Relaxed point defects in AgHg2GaS4 (I-42m)

Each is one defect in a periodic cell, named by the atoms that it adds and removes. Nearby atoms may have rearranged, and its site needn't be the most stable one. Unless it was free, the lattice is the bulk crystal's, which may come from another functional.

One interstitial H atom (Ag6Ga6HHg12S24, charge +1), loosely relaxed in r2SCAN:
49
Lattice="2.9203 -8.7608 -5.5644 2.9203 8.7608 -5.5644 8.7608 -2.9203 5.5644" pbc="T T T"
Ag 5.856 -0.003 -11.063
Hg 5.788 -2.913 -8.287
Hg 8.753 -0.061 -8.287
Hg 5.831 2.896 -8.307
S 7.175 -4.469 -6.769
S 4.465 -1.351 -6.769
S 10.352 -1.343 -6.786
S 7.182 1.319 -6.817
S 4.449 4.449 -6.806
Ga 5.838 -5.843 -5.537
Ag 2.918 -2.926 -5.498
Ag 8.776 -2.905 -5.531
Ga 5.832 -0.005 -5.542
Ga 11.702 0.008 -5.524
Ag 8.708 2.877 -5.537
Ga 5.75 5.75 -5.483
S 7.156 -7.222 -4.256
S 4.493 -4.515 -4.251
S 10.331 -4.498 -4.269
S 13.028 -1.353 -4.259
S 7.213 -1.309 -4.266
S 4.55 1.393 -4.267
S 10.35 1.368 -4.286
S 7.178 4.474 -4.268
S 4.474 7.157 -4.243
Hg 2.756 0.273 -2.95
Hg 6.08 -3.062 -2.896
Hg 8.787 -5.865 -2.762
Hg 11.695 -2.937 -2.763
Hg 8.854 -0.02 -2.773
Hg 11.65 2.921 -2.73
Hg 5.823 2.973 -2.681
Hg 8.71 5.812 -2.727
S 4.067 -1.757 -1.468
S 7.52 1.638 -1.314
S 10.127 -7.403 -1.217
S 7.409 -4.332 -1.206
S 10.109 -1.601 -1.235
S 1.531 1.587 -1.215
S 10.138 4.31 -1.224
H 4.784 -1.066 -0.558
Ga 8.749 -2.932 0.013
Ag 11.641 -0.031 0.043
Ga 8.806 2.958 0.036
Ag 6.232 0.392 0.392
S 10.087 -4.267 1.304
S 7.382 -1.611 1.299
S 10.107 1.568 1.307
Hg 8.719 0.02 2.799

One interstitial H atom (Ag6Ga6HHg12S24, charge -1), relaxed in r2SCAN:
49
Lattice="2.9203 -8.7608 -5.5644 2.9203 8.7608 -5.5644 8.7608 -2.9203 5.5644" pbc="T T T"
Hg 5.934 -2.96 -8.482
Hg 8.644 0.161 -8.19
Hg 6.06 2.809 -8.223
S 4.487 -1.387 -7.101
S 10.415 -1.273 -6.909
S 4.581 4.539 -6.891
S 7.194 -4.482 -6.837
S 7.045 1.198 -6.642
Ag 8.887 -2.898 -5.7
Ag 2.998 -2.852 -5.609
Ag 8.662 2.835 -5.639
Ga 5.849 -5.808 -5.532
Ag 14.578 -2.936 -5.523
Ga 5.344 -0.52 -5.128
S 7.172 -7.187 -4.269
S 4.504 -4.486 -4.262
S 10.324 -4.514 -4.343
S 7.329 -1.429 -4.319
S 13.076 -1.268 -4.285
S 10.374 1.385 -4.322
S 4.448 1.465 -4.307
S 7.215 4.522 -4.312
S 4.574 7.239 -4.3
H 4.407 -1.461 -4.224
Hg 11.666 -2.857 -2.893
Hg 8.752 -5.825 -2.785
Hg 5.948 -2.928 -2.752
Hg 8.765 0.039 -2.846
Hg 5.859 2.943 -2.804
Hg 2.926 0.132 -2.736
S 10.151 -7.351 -1.263
S 10.112 -1.566 -1.321
S 4.306 -1.538 -1.286
S 7.429 1.581 -1.301
S 10.13 4.27 -1.298
S 7.429 -4.302 -1.196
S 1.542 1.614 -1.211
Ag 11.72 0.054 -0.157
Ga 8.813 -8.725 -0.012
Ga 2.966 -2.866 -0.02
Ga 8.788 -2.89 -0.005
Ag 5.826 0.046 -0.009
Ga 8.781 2.925 -0.032
S 7.45 -1.52 1.247
S 10.124 1.543 1.198
S 10.141 -4.193 1.273
Hg 8.84 -5.823 2.737
Hg 5.883 -2.899 2.732
Hg 8.781 0.05 2.795

One interstitial Na atom (Ag6Ga6Hg12NaS24, charge +1), relaxed in r2SCAN:
49
Lattice="2.9203 -8.7608 -5.5644 2.9203 8.7608 -5.5644 8.7608 -2.9203 5.5644" pbc="T T T"
Ag 5.873 0.039 -11.031
Hg 5.8 -2.918 -8.357
Hg 8.491 -0.081 -7.954
S 10.462 -1.391 -6.946
S 7.158 -4.46 -6.812
S 4.495 -1.306 -6.849
S 4.496 4.425 -6.804
S 7.099 1.483 -6.708
Ag 8.785 -2.838 -5.68
Ga 5.797 5.826 -5.608
Ga 5.789 -5.782 -5.534
Ga 5.774 0.033 -5.509
S 10.29 -4.481 -4.34
S 4.475 -4.406 -4.281
S 7.17 -1.344 -4.33
S 12.985 -1.33 -4.302
S 10.294 1.34 -4.33
S 7.021 -7.188 -4.213
S 4.471 1.392 -4.233
S 7.229 4.644 -4.238
S 4.534 7.202 -4.249
Hg 8.733 -5.866 -2.863
Hg 2.914 -5.82 -2.888
Hg 11.656 -2.946 -2.811
Hg 8.798 -0.109 -2.821
Hg 2.816 0.107 -2.781
Hg 5.834 3.071 -2.822
Hg 5.912 -2.908 -2.749
S 7.5 1.633 -1.409
S 10.084 -7.36 -1.268
S 7.439 -4.284 -1.272
S 4.233 -1.554 -1.312
S 10.125 -1.59 -1.259
S 1.519 1.621 -1.228
S 10.301 4.1 -1.102
Ag 5.384 0.688 -0.651
Ga 8.742 -8.74 -0.035
Ag 11.679 -5.795 -0.03
Ga 8.777 -2.941 -0.004
Ag 11.633 -0.013 0.04
Ag 5.831 -5.728 0.075
Ga 8.729 2.883 0.051
S 7.418 -1.576 1.233
S 10.117 -4.271 1.287
S 10.071 1.539 1.314
Na 4.783 -1.137 1.409
Hg 8.855 -5.982 2.698
Hg 6.351 -3.198 2.85
Hg 8.686 0.015 2.814

One interstitial F atom (Ag6FGa6Hg12S24, charge +1), loosely relaxed in r2SCAN:
49
Lattice="2.9203 -8.7608 -5.5644 2.9203 8.7608 -5.5644 8.7608 -2.9203 5.5644" pbc="T T T"
Hg 5.63 -2.96 -8.268
Hg 8.815 -0.915 -8.195
S 7.227 -4.442 -6.912
S 4.614 4.287 -6.917
S 4.406 -1.283 -6.83
S 10.572 -1.654 -6.736
F 6.566 1.197 -6.402
Ga 5.787 -5.599 -5.619
Ga 5.859 5.673 -5.599
Ag 8.639 -2.868 -5.539
Ga 11.637 -0.019 -5.527
Ag 2.937 2.985 -5.542
Ag 2.906 8.681 -5.533
Ga 5.621 0.003 -5.405
S 4.516 -4.12 -4.452
S 7.261 4.274 -4.439
S 4.416 6.963 -4.357
S 10.377 -4.377 -4.281
S 7.147 -1.257 -4.282
S 13.068 -1.341 -4.288
S 10.217 1.253 -4.279
S 7.001 -6.844 -4.072
S 4.307 1.328 -4.138
Hg 3.072 -5.696 -3.16
Hg 5.855 2.884 -2.863
Hg 8.927 5.489 -2.949
Hg 11.692 2.673 -2.768
Hg 8.939 -5.568 -2.657
Hg 5.863 -2.803 -2.671
Hg 11.648 -2.726 -2.708
S 5.513 -7.129 -2.644
Hg 2.761 -0.012 -2.589
Hg 8.583 0.061 -2.625
S 10.012 -7.404 -1.242
S 7.408 -4.164 -1.2
S 4.218 -1.555 -1.151
S 10.058 -1.478 -1.192
S 10.167 4.12 -1.235
S 7.24 1.602 -1.106
S 1.51 1.662 -1.12
Ag 5.931 -6.066 -0.282
Ag 11.412 -5.648 -0.059
Ga 8.724 -2.822 0.091
Ga 8.718 2.916 0.07
Ag 5.633 0.093 0.183
S 7.306 -1.516 1.322
S 10.026 1.515 1.31
S 9.966 -4.212 1.419
Hg 8.691 -0.033 2.874

One interstitial F atom (Ag12FGa12Hg24S48, charge -1), relaxed in r2SCAN:
97
Lattice="-8.7608 -8.7608 -5.5644 8.7608 -8.7608 -5.5644 5.8405 -5.8405 11.1287" pbc="T T T"
Ag 0.007 -17.504 -11.1
Hg -0.058 -14.537 -8.438
S 1.343 -16.169 -7.084
S -1.341 -13 -6.846
S 4.51 -13.01 -6.789
Ag 2.876 -14.631 -5.733
Ga 0.007 -11.663 -5.552
Ga 5.867 -11.659 -5.527
Ag 2.953 -8.786 -5.516
Ga 0.294 -17.22 -5.308
S 4.512 -16.19 -4.307
S -4.498 -13.022 -4.292
S 1.321 -13.014 -4.301
S -1.366 -10.315 -4.308
S -4.46 -7.16 -4.318
S 1.333 -7.206 -4.303
S 7.143 -7.213 -4.286
F 1.436 -16.081 -4.234
S 7.218 -12.987 -4.248
S 4.536 -10.314 -4.242
Hg -5.787 -8.818 -2.858
Hg 2.917 -17.554 -2.754
Hg 5.79 -14.596 -2.828
Hg -2.894 -11.697 -2.779
Hg 2.911 -11.728 -2.831
Hg -0.004 -8.782 -2.766
Hg 2.915 -5.872 -2.804
Hg -0.031 -14.624 -2.734
Hg -2.936 -5.836 -2.741
Hg 8.681 -11.563 -2.648
Hg 5.951 -8.855 -2.636
S 7.405 -15.921 -1.286
S 4.28 -13.236 -1.253
S -4.24 -10.101 -1.276
S 1.589 -10.118 -1.285
S -1.555 -7.411 -1.26
S 4.253 -7.426 -1.292
S 1.577 -4.286 -1.286
S 4.283 -19.1 -1.221
S 1.592 -15.943 -1.193
S -1.574 -13.236 -1.223
S 7.533 -9.995 -1.087
Ag 5.885 -11.628 -0.051
Ag 5.799 -5.799 -0.057
Ag -0.001 -17.517 0.017
Ag 5.84 -17.47 -0.001
Ga 2.937 -14.596 0.021
Ga 8.768 -14.601 -0.007
Ag 0.046 -11.678 0.012
Ga -2.898 -8.758 0.02
Ga 2.915 -8.757 -0.011
Ag -0.02 -5.808 0.026
Ga 2.907 -2.933 -0.005
S 7.436 -19.048 1.245
S 4.284 -15.932 1.301
S 10.103 -15.948 1.28
S 7.404 -13.262 1.253
S 1.593 -13.245 1.296
S 10.161 -10.224 1.279
S -1.553 -10.127 1.272
S 4.252 -10.116 1.257
S 1.566 -7.412 1.257
S 7.291 -7.358 1.282
S 1.553 -1.609 1.26
Hg 2.905 -17.506 2.776
Hg 8.773 -17.53 2.814
Hg -0.009 -14.585 2.769
Hg 5.882 -14.598 2.796
Hg 11.647 -14.579 2.798
Hg -2.934 -11.659 2.798
Hg 2.923 -11.655 2.797
Hg 8.724 -11.662 2.765
Hg 5.835 -8.78 2.77
Hg -0.02 -8.733 2.782
Hg 2.918 -5.854 2.778
S 1.327 -16.173 4.291
S 7.207 -16.161 4.314
S -1.341 -13.015 4.303
S 4.504 -13.021 4.283
S 10.3 -13.021 4.302
S 1.348 -10.306 4.29
S 7.179 -10.328 4.31
S 4.489 -7.188 4.306
S 1.34 -4.508 4.271
Ag 2.917 -14.596 5.532
Ag 2.963 -2.967 5.514
Ga 0.011 -11.662 5.557
Ga 5.835 -11.685 5.571
Ga 11.669 -11.701 5.57
Ag 2.926 -8.759 5.587
Ga 5.834 -5.845 5.578
S 4.489 -10.344 6.848
S 10.33 -10.342 6.839
S 7.175 -7.194 6.85
S 4.497 -4.5 6.858
Hg 5.821 -8.766 8.369
S 4.265 -7.394 9.864

One interstitial P atom (Ag6Ga6Hg12PS24, charge -3), loosely relaxed in r2SCAN:
49
Lattice="2.9203 -8.7608 -5.5644 2.9203 8.7608 -5.5644 8.7608 -2.9203 5.5644" pbc="T T T"
S 7.068 -4.281 -7.038
S 4.742 -1.453 -6.887
S 7.256 1.36 -6.911
S 4.589 4.51 -6.851
S 10.582 -1.266 -6.845
Ag 8.742 -2.724 -5.878
Ga 5.694 -5.578 -5.745
Ga 5.915 0.052 -5.629
Ag 3.012 -2.369 -5.38
Ag 8.636 2.884 -5.406
Ga 11.686 0 -5.26
S 6.971 -6.877 -4.512
S 10.147 -4.359 -4.455
S 4.435 1.342 -4.447
S 4.814 7.468 -4.441
S 4.498 -4.276 -4.308
S 7.276 -1.262 -4.317
S 7.209 4.642 -4.267
S 10.18 1.279 -4.102
S 12.922 -1.501 -4.005
Hg 3.056 6.068 -3.508
Hg 5.569 3.171 -3.089
Hg 2.982 -5.827 -2.945
Hg 6.31 -3.174 -2.94
Hg 6.355 -8.553 -2.761
Hg 11.736 -3.491 -2.833
Hg 2.988 -0.059 -2.831
Hg 11.416 2.798 -2.476
Hg 8.69 -0.083 -2.423
Hg 8.975 -6.166 -2.251
S 7.326 1.802 -1.568
S 4.402 -1.662 -1.535
S 1.597 1.599 -1.355
S 10.176 -1.773 -1.338
S 7.502 -4.548 -1.229
S 10.069 4.324 -1.058
Ag 5.472 0.361 -0.461
S 10.454 -7.451 -0.191
Ag 11.557 0.04 -0.15
Ga 3.06 -2.845 -0.121
Ag 11.638 -11.504 0.008
Ga 8.787 -3.024 -0.049
S 7.049 -1.852 0.62
Ga 7.997 2.317 0.593
S 10.131 1.61 1.225
S 9.923 -4.217 1.475
P 6.779 0.815 1.888
Hg 6.617 -2.976 2.688
Hg 8.588 -0.132 3.1

One interstitial P atom (Ag6Ga6Hg12PS24, charge -1), loosely relaxed in r2SCAN:
49
Lattice="2.9203 -8.7608 -5.5644 2.9203 8.7608 -5.5644 8.7608 -2.9203 5.5644" pbc="T T T"
Hg 8.656 -0.6 -8.735
Hg 5.693 -2.929 -8.455
S 4.503 4.485 -7.122
S 7.233 -4.368 -6.993
S 4.551 -1.309 -6.868
S 7.428 1.112 -6.892
S 10.351 -1.262 -5.832
Ga 5.742 5.741 -5.734
Ga 5.922 -5.679 -5.643
Ga 5.915 0.023 -5.598
Ag 3.023 -2.793 -5.505
Ag 8.595 -3.149 -5.306
Ga 11.907 0.207 -5.121
S 7.091 4.202 -4.672
S 4.165 7.073 -4.706
S 7.126 -7.083 -4.395
S 4.5 1.391 -4.422
S 4.588 -4.389 -4.297
S 10.333 -4.611 -4.164
S 7.176 -1.297 -4.214
S 13.309 -1.246 -4.084
S 10.489 1.627 -4.049
Hg 8.26 5.711 -3.105
Hg 11.765 -2.916 -2.944
Hg 8.824 0.123 -2.863
Hg 3.032 0.08 -2.792
Hg 5.849 2.872 -2.819
Hg 8.658 -6.08 -2.7
Hg 5.858 -2.853 -2.669
Hg 3.348 -5.881 -2.618
P 7.935 -9.59 -2.256
S 10.212 -1.533 -1.425
S 1.662 1.713 -1.356
S 7.524 -4.214 -1.301
S 7.404 1.595 -1.291
S 9.873 4.463 -1.28
S 4.248 -1.535 -1.208
S 10.217 -7.336 -1.086
Ag 6.093 -6.014 -0.21
Ag 11.704 0.112 -0.165
Ga 8.903 -2.822 -0.088
Ga 8.75 2.945 -0.004
Ag 5.864 0.059 0.109
S 7.494 -1.604 1.148
S 10.036 1.504 1.207
S 10.189 -4.159 1.267
Hg 8.566 -0.069 2.798
Hg 8.751 -5.396 2.977
Ag 8.643 -2.649 5.294

One interstitial P atom (Ag6Ga6Hg12PS24, charge +1), loosely relaxed in r2SCAN:
49
Lattice="2.9203 -8.7608 -5.5644 2.9203 8.7608 -5.5644 8.7608 -2.9203 5.5644" pbc="T T T"
Hg 5.962 -2.803 -8.733
Hg 8.781 0.627 -7.564
S 7.115 -4.391 -7.041
S 4.682 -1.326 -6.928
S 4.547 4.475 -6.687
S 10.738 -1.936 -6.603
S 6.934 1.686 -6.571
Ga 5.731 -5.676 -5.809
Ag 8.564 -2.88 -5.685
Ga 5.786 0.036 -5.485
Ag 3.076 8.662 -5.461
Ag 2.912 2.945 -5.447
Ag 3.207 -2.455 -5.32
Ga 11.729 -0.267 -5.332
S 6.962 -6.99 -4.493
S 4.484 -4.344 -4.406
S 10.533 -4.309 -4.378
S 7.206 -1.298 -4.291
S 10.356 1.211 -4.286
S 7.208 4.455 -4.272
S 13.27 -1.378 -4.176
S 4.404 1.301 -4.194
S 4.79 7.36 -4.166
Hg 8.566 -5.44 -3.543
Hg 2.951 -5.555 -2.868
Hg 11.794 2.664 -2.776
Hg 5.832 2.889 -2.766
Hg 5.894 -2.91 -2.73
Hg 2.802 -0.04 -2.722
Hg 8.682 0.028 -2.691
P 7.885 -9.22 -2.603
Hg 11.797 -2.853 -2.628
S 9.407 -7.927 -1.75
S 7.542 -4.353 -1.426
S 4.277 -1.582 -1.307
S 10.165 -1.534 -1.273
S 1.437 1.62 -1.332
S 7.365 1.576 -1.185
S 10.34 4.121 -1.217
Ga 8.847 -2.987 -0.13
Ag 6.036 -5.746 0.02
Ga 8.8 2.913 -0.024
Ga 2.973 -2.846 0.075
Ag 5.634 0.046 0.097
S 7.395 -1.708 1.051
S 10.039 -4.343 1.268
S 10.043 1.571 1.329
Hg 6.284 -3.44 2.523
Hg 8.674 -0.141 2.625

One interstitial P atom (Ag6Ga6Hg12PS24, charge +3), loosely relaxed in r2SCAN:
49
Lattice="2.9203 -8.7608 -5.5644 2.9203 8.7608 -5.5644 8.7608 -2.9203 5.5644" pbc="T T T"
Hg 5.778 -2.604 -8.681
Hg 5.644 2.869 -8.407
S 4.336 -1.429 -6.98
S 4.34 4.499 -6.987
S 6.881 -4.408 -6.928
S 10.367 -1.523 -6.891
S 7.05 1.46 -6.661
Ag 8.694 -3.061 -5.707
Ga 5.684 -0.236 -5.685
Ga 5.677 -5.811 -5.552
Ag 3.051 2.841 -5.546
P 6.815 2.134 -4.631
S 6.973 4.215 -4.474
S 10.388 -4.498 -4.424
S 7.112 -1.492 -4.447
S 12.998 -1.443 -4.389
S 10.29 1.27 -4.445
S 4.657 7.233 -4.399
S 7.204 -7.005 -4.329
S 4.736 1.448 -4.341
S 4.356 -4.537 -4.245
Hg 6.438 -8.971 -3.121
Hg 8.713 -0.184 -3.047
Hg 5.793 -3.004 -2.874
Hg 8.944 -5.782 -2.791
Hg 11.515 -2.819 -2.834
Hg 2.657 -0.17 -2.483
Hg 5.776 2.891 -1.65
S 7.568 -4.126 -1.427
S 10.091 -7.473 -1.338
S 4.305 -1.634 -1.301
S 10.115 -1.406 -1.305
S 1.454 1.612 -1.291
S 10.284 4.04 -1.334
S 7.558 1.409 -1.231
Ga 2.827 -3.009 -0.215
Ga 8.758 -8.823 -0.093
Ga 8.808 -2.795 -0.064
Ag 11.638 -5.944 -0.04
Ag 5.737 0.031 0.013
Ga 8.854 2.853 -0.001
Ag 6.296 -5.452 0.156
S 10.211 -4.155 1.145
S 7.359 -1.55 1.209
S 10.218 1.531 1.235
Hg 8.851 -5.884 2.38
Hg 8.763 0.081 2.649
Hg 6.352 -2.875 3.037
Ag 8.741 -2.988 5.481

One interstitial P atom (Ag6Ga6Hg12PS24, charge -2, atomic moments summing to 0.7 μB), relaxed in r2SCAN:
49
Lattice="2.9203 -8.7608 -5.5644 2.9203 8.7608 -5.5644 8.7608 -2.9203 5.5644" pbc="T T T"
Hg 5.998 -2.82 -8.549
S 7.142 -4.447 -6.896
S 4.629 -1.326 -6.901
S 10.463 -1.246 -6.87
S 4.591 4.559 -6.93
S 7.235 1.378 -6.846
Ga 5.703 -5.77 -5.691
Ag 8.757 -2.797 -5.746
Ag 2.994 2.973 -5.694
Ga 5.888 0.041 -5.593
Ag 8.731 2.947 -5.481
Ag 3.131 -2.573 -5.394
Ga 11.714 0.052 -5.411
S 6.991 -7.117 -4.513
S 10.298 -4.24 -4.396
S 4.446 1.334 -4.392
S 4.627 7.349 -4.396
S 4.501 -4.429 -4.303
S 7.199 -1.348 -4.343
S 7.168 4.588 -4.316
S 13.007 -1.4 -4.19
S 10.22 1.29 -4.2
Hg 2.958 -5.855 -2.862
Hg 5.736 3.02 -2.939
Hg 6.032 -8.644 -2.798
Hg 5.971 -2.983 -2.813
Hg 2.898 0.046 -2.829
Hg 11.656 -3.028 -2.735
Hg 8.733 -0.121 -2.67
Hg 11.508 2.891 -2.677
Hg 8.935 5.736 -2.658
Hg 8.89 -5.956 -2.6
S 7.328 1.63 -1.554
S 7.447 -4.445 -1.357
S 4.329 -1.544 -1.406
S 1.455 1.551 -1.331
S 10.097 -1.656 -1.197
S 9.977 4.114 -1.118
S 10.269 -7.268 -0.591
Ga 2.975 -2.841 -0.076
Ga 8.736 -3.084 -0.023
Ag 5.807 -0.002 -0.044
Ag 11.536 5.784 -0.016
Ga 8.485 2.662 0.288
S 7.207 -1.908 1.036
S 10.372 1.622 1.197
S 10.035 -4.297 1.384
P 7.145 1.199 1.619
Hg 8.708 -0.016 2.929

One interstitial P atom (Ag6Ga6Hg12PS24, atomic moments summing to 0.6 μB), loosely relaxed in r2SCAN:
49
Lattice="2.9203 -8.7608 -5.5644 2.9203 8.7608 -5.5644 8.7608 -2.9203 5.5644" pbc="T T T"
Hg 8.633 -0.694 -8.836
Hg 5.675 -2.946 -8.419
S 4.568 4.412 -7.055
S 7.217 -4.37 -6.971
S 7.451 1.06 -6.909
S 4.536 -1.332 -6.829
S 10.305 -1.217 -5.965
Ga 5.908 -5.69 -5.632
Ga 5.923 0.017 -5.594
Ag 2.972 -2.836 -5.504
Ag 8.582 -3.102 -5.323
Ga 11.909 0.197 -5.139
S 4.082 7.062 -4.733
S 7.108 4.401 -4.514
S 7.119 -7.088 -4.365
S 4.527 1.408 -4.429
S 4.561 -4.403 -4.3
S 10.333 -4.53 -4.206
S 7.163 -1.307 -4.194
S 13.258 -1.245 -4.06
S 10.428 1.575 -4.1
Hg 11.773 -2.928 -2.854
Hg 3.043 0.083 -2.839
Hg 8.806 0.082 -2.812
Hg 5.827 2.912 -2.832
Hg 8.658 -5.977 -2.74
Hg 5.838 -2.876 -2.669
Hg 3.396 -5.926 -2.626
P 7.89 -9.579 -2.343
S 10.181 -1.553 -1.377
S 1.674 1.708 -1.377
S 7.467 -4.249 -1.259
S 7.397 1.629 -1.316
S 10.007 4.428 -1.261
S 4.243 -1.51 -1.224
S 10.165 -7.352 -1.137
Ag 11.586 -11.318 -0.213
Ga 2.819 -2.96 -0.164
Ag 5.914 -5.959 -0.14
Ga 8.874 -2.879 -0.078
Ag 11.68 0.101 -0.142
Ga 8.714 2.972 -0.021
Ag 5.844 0.108 0.075
S 7.491 -1.555 1.13
S 10.024 1.537 1.181
S 10.164 -4.181 1.286
Hg 5.835 -3.134 2.465
Hg 8.642 -0.011 2.793
Hg 8.824 -5.596 2.949

One interstitial P atom (Ag6Ga6Hg12PS24, charge +2, atomic moments summing to 0.6 μB), loosely relaxed in r2SCAN:
49
Lattice="2.9203 -8.7608 -5.5644 2.9203 8.7608 -5.5644 8.7608 -2.9203 5.5644" pbc="T T T"
Hg 5.873 -2.857 -8.481
Hg 8.467 0.185 -8.442
S 7.143 -4.427 -6.969
S 4.639 -1.271 -6.901
S 7.309 1.441 -6.683
S 4.563 4.493 -6.718
S 10.601 -1.784 -6.395
Ga 5.732 -5.696 -5.744
Ag 8.542 -2.978 -5.518
Ga 5.887 0.051 -5.536
Ag 2.912 2.966 -5.51
Ag 3.259 -2.496 -5.262
Ga 11.709 -0.113 -5.208
S 7.049 -7.064 -4.511
S 4.483 7.271 -4.393
S 4.453 -4.429 -4.343
S 10.414 -4.396 -4.303
S 4.488 1.362 -4.309
S 7.154 4.47 -4.298
S 7.211 -1.294 -4.25
S 10.361 1.348 -4.18
S 13.248 -1.283 -4.106
Hg 8.499 -5.52 -3.219
Hg 5.819 -2.871 -2.79
Hg 2.921 0.01 -2.807
Hg 5.818 2.871 -2.764
Hg 11.756 -2.88 -2.738
Hg 8.715 0.03 -2.683
Hg 11.847 2.817 -2.72
Hg 3.09 -5.719 -2.623
P 8.018 -9.329 -2.491
S 9.413 -7.94 -1.723
S 1.504 1.615 -1.357
S 7.446 -4.272 -1.343
S 4.304 -1.508 -1.276
S 10.188 -1.534 -1.294
S 7.374 1.602 -1.218
S 10.235 4.213 -1.234
Ga 8.873 -2.955 -0.137
Ag 11.634 -11.575 -0.047
Ga 2.99 -2.836 0.007
Ga 8.747 2.958 -0.022
Ag 6.012 -5.758 0.079
Ag 5.806 0.046 0.128
S 7.442 -1.671 1.089
S 10.085 -4.291 1.261
S 10.082 1.63 1.258
Hg 6.202 -3.417 2.467
Hg 8.876 -0.146 2.508

One interstitial Co atom (Ag6CoGa6Hg12S24, charge +3, atomic moments summing to 3.5 μB), loosely relaxed in r2SCAN:
49
Lattice="2.9203 -8.7608 -5.5644 2.9203 8.7608 -5.5644 8.7608 -2.9203 5.5644" pbc="T T T"
Hg 6.111 -2.833 -8.124
S 4.432 -1.395 -6.876
S 7.159 1.365 -6.85
S 7.304 -4.56 -6.791
S 10.248 -1.195 -6.84
S 4.491 4.503 -6.794
Ga 5.798 0.002 -5.652
Ga 5.863 -5.861 -5.551
Ag 8.745 -2.812 -5.588
Ag 8.742 2.899 -5.591
Ga 5.827 5.857 -5.524
S 13.085 -1.198 -4.353
S 4.377 1.285 -4.404
S 7.226 -7.21 -4.326
S 4.515 -4.485 -4.336
S 10.324 -4.395 -4.333
S 7.021 -1.419 -4.333
S 10.388 1.458 -4.288
S 7.199 4.474 -4.296
S 4.42 7.195 -4.32
Hg 8.722 -0.018 -3.289
Hg 12.033 -3.012 -3.082
Hg 5.571 2.97 -3.061
Hg 5.745 -8.663 -2.887
Hg 8.712 -5.738 -2.9
Hg 2.96 -5.735 -2.756
Hg 2.971 -0.165 -2.836
Hg 5.772 -3 -2.689
Hg 11.713 2.973 -2.684
Hg 8.426 5.766 -2.543
S 10.03 -7.298 -1.311
S 7.405 -4.3 -1.262
S 9.954 -1.465 -1.299
S 1.705 1.497 -1.296
S 7.537 1.495 -1.292
S 10.103 4.359 -1.276
S 4.284 -1.571 -1.204
Ag 11.608 0.05 -0.055
Ag 11.686 -11.595 -0.027
Ga 8.742 -8.674 -0.027
Ag 11.667 -5.88 -0.002
Ga 8.766 -2.992 -0.01
Ag 5.894 0.001 -0.017
Co 8.747 -0.001 -0.006
Ga 8.747 3.024 -0.025
S 10.1 -4.314 1.252
S 7.533 -1.489 1.27
S 9.953 1.507 1.252
Hg 8.733 -0.049 3.244

One interstitial Co atom (Ag6CoGa6Hg12S24, charge +1, atomic moments summing to 2 μB), loosely relaxed in r2SCAN:
49
Lattice="2.9203 -8.7608 -5.5644 2.9203 8.7608 -5.5644 8.7608 -2.9203 5.5644" pbc="T T T"
Hg 6.019 -2.858 -8.191
S 7.23 -4.586 -6.864
S 7.134 1.321 -6.855
S 4.44 -1.386 -6.838
S 10.24 -1.285 -6.821
S 4.498 4.524 -6.842
Ga 5.895 -5.901 -5.554
Ag 2.963 -3.024 -5.554
Ag 8.673 -2.9 -5.598
Ga 5.784 -0.007 -5.585
Ag 8.689 2.882 -5.591
Ag 14.52 -2.876 -5.512
Ga 11.604 0.025 -5.539
Ag 2.935 3.066 -5.482
S 7.263 -7.315 -4.397
S 4.545 -4.559 -4.296
S 10.314 -4.409 -4.334
S 7.077 -1.395 -4.307
S 12.978 -1.286 -4.271
S 4.431 1.346 -4.344
S 10.262 1.359 -4.274
S 7.19 4.527 -4.337
S 4.443 7.2 -4.31
Hg 8.752 -5.865 -2.968
Hg 8.766 -0.16 -2.911
Hg 2.882 -0.046 -2.863
Hg 5.877 2.851 -2.892
Hg 5.803 -8.687 -2.847
Hg 2.915 -5.799 -2.775
Hg 11.739 -2.923 -2.803
Hg 11.631 2.894 -2.768
Hg 5.761 -2.937 -2.704
Hg 8.564 5.85 -2.687
S 7.376 -4.42 -1.366
S 7.477 1.608 -1.359
S 4.259 -1.514 -1.251
S 10.111 4.36 -1.323
S 9.999 -7.357 -1.235
S 9.994 -1.572 -1.165
S 1.627 1.468 -1.205
Ga 8.716 -3.154 -0.058
Ag 6.11 -0.094 -0.066
Ga 8.74 3.039 -0.078
Ga 2.908 -2.876 -0.006
Co 8.969 -0.146 0.6
S 10.118 -4.391 1.242
S 7.487 -1.736 1.245
S 10.033 1.703 1.264
Hg 8.75 0.002 3.193

One interstitial Co atom (Ag6CoGa6Hg12S24, charge -1), loosely relaxed in r2SCAN:
49
Lattice="2.9203 -8.7608 -5.5644 2.9203 8.7608 -5.5644 8.7608 -2.9203 5.5644" pbc="T T T"
Hg 5.63 -3.121 -8.263
Hg 8.624 -0.073 -8.309
S 7.153 -4.52 -6.787
S 4.48 -1.305 -6.83
S 10.352 -1.309 -6.833
S 4.457 4.475 -6.835
S 7.189 1.405 -6.748
Ag 8.623 -2.767 -5.558
Ga 5.807 0.048 -5.536
Ga 5.766 5.792 -5.49
Ga 5.824 -5.772 -5.391
Ag 14.5 -2.936 -5.396
S 10.28 -4.399 -4.454
S 4.433 -4.361 -4.253
S 4.452 1.43 -4.283
S 10.281 1.418 -4.347
S 6.997 -1.366 -4.202
S 12.953 -1.318 -4.206
S 7.137 4.488 -4.199
S 4.387 7.082 -4.198
S 7.047 -6.948 -3.901
Hg 9.679 -6.768 -3.372
Hg 8.757 -0.063 -2.981
Hg 2.951 -5.853 -2.814
Hg 11.588 -2.999 -2.803
Hg 3.01 -0.039 -2.81
Hg 5.891 2.73 -2.566
Hg 5.894 -3.199 -2.447
S 10.194 4.577 -1.569
S 7.747 -4.496 -1.486
S 10.115 -1.539 -1.328
S 4.205 -1.655 -1.244
S 7.681 1.539 -1.166
S 10.337 -7.519 -1.052
S 1.785 1.334 -0.923
Ga 8.865 3.345 -0.253
Ga 8.713 -2.949 -0.178
Ag 5.884 -5.56 -0.109
Ga 8.772 -8.692 0.009
Ag 11.584 0.037 0.006
Ag 11.58 -5.641 0.055
Ag 5.274 0.236 0.139
S 7.172 -1.455 0.627
Co 8.292 0.425 0.802
S 10.021 1.814 0.984
S 10.012 -4.103 1.329
Hg 5.876 -2.548 2.496
Hg 8.791 -5.888 2.741
Hg 9.217 -0.494 2.857
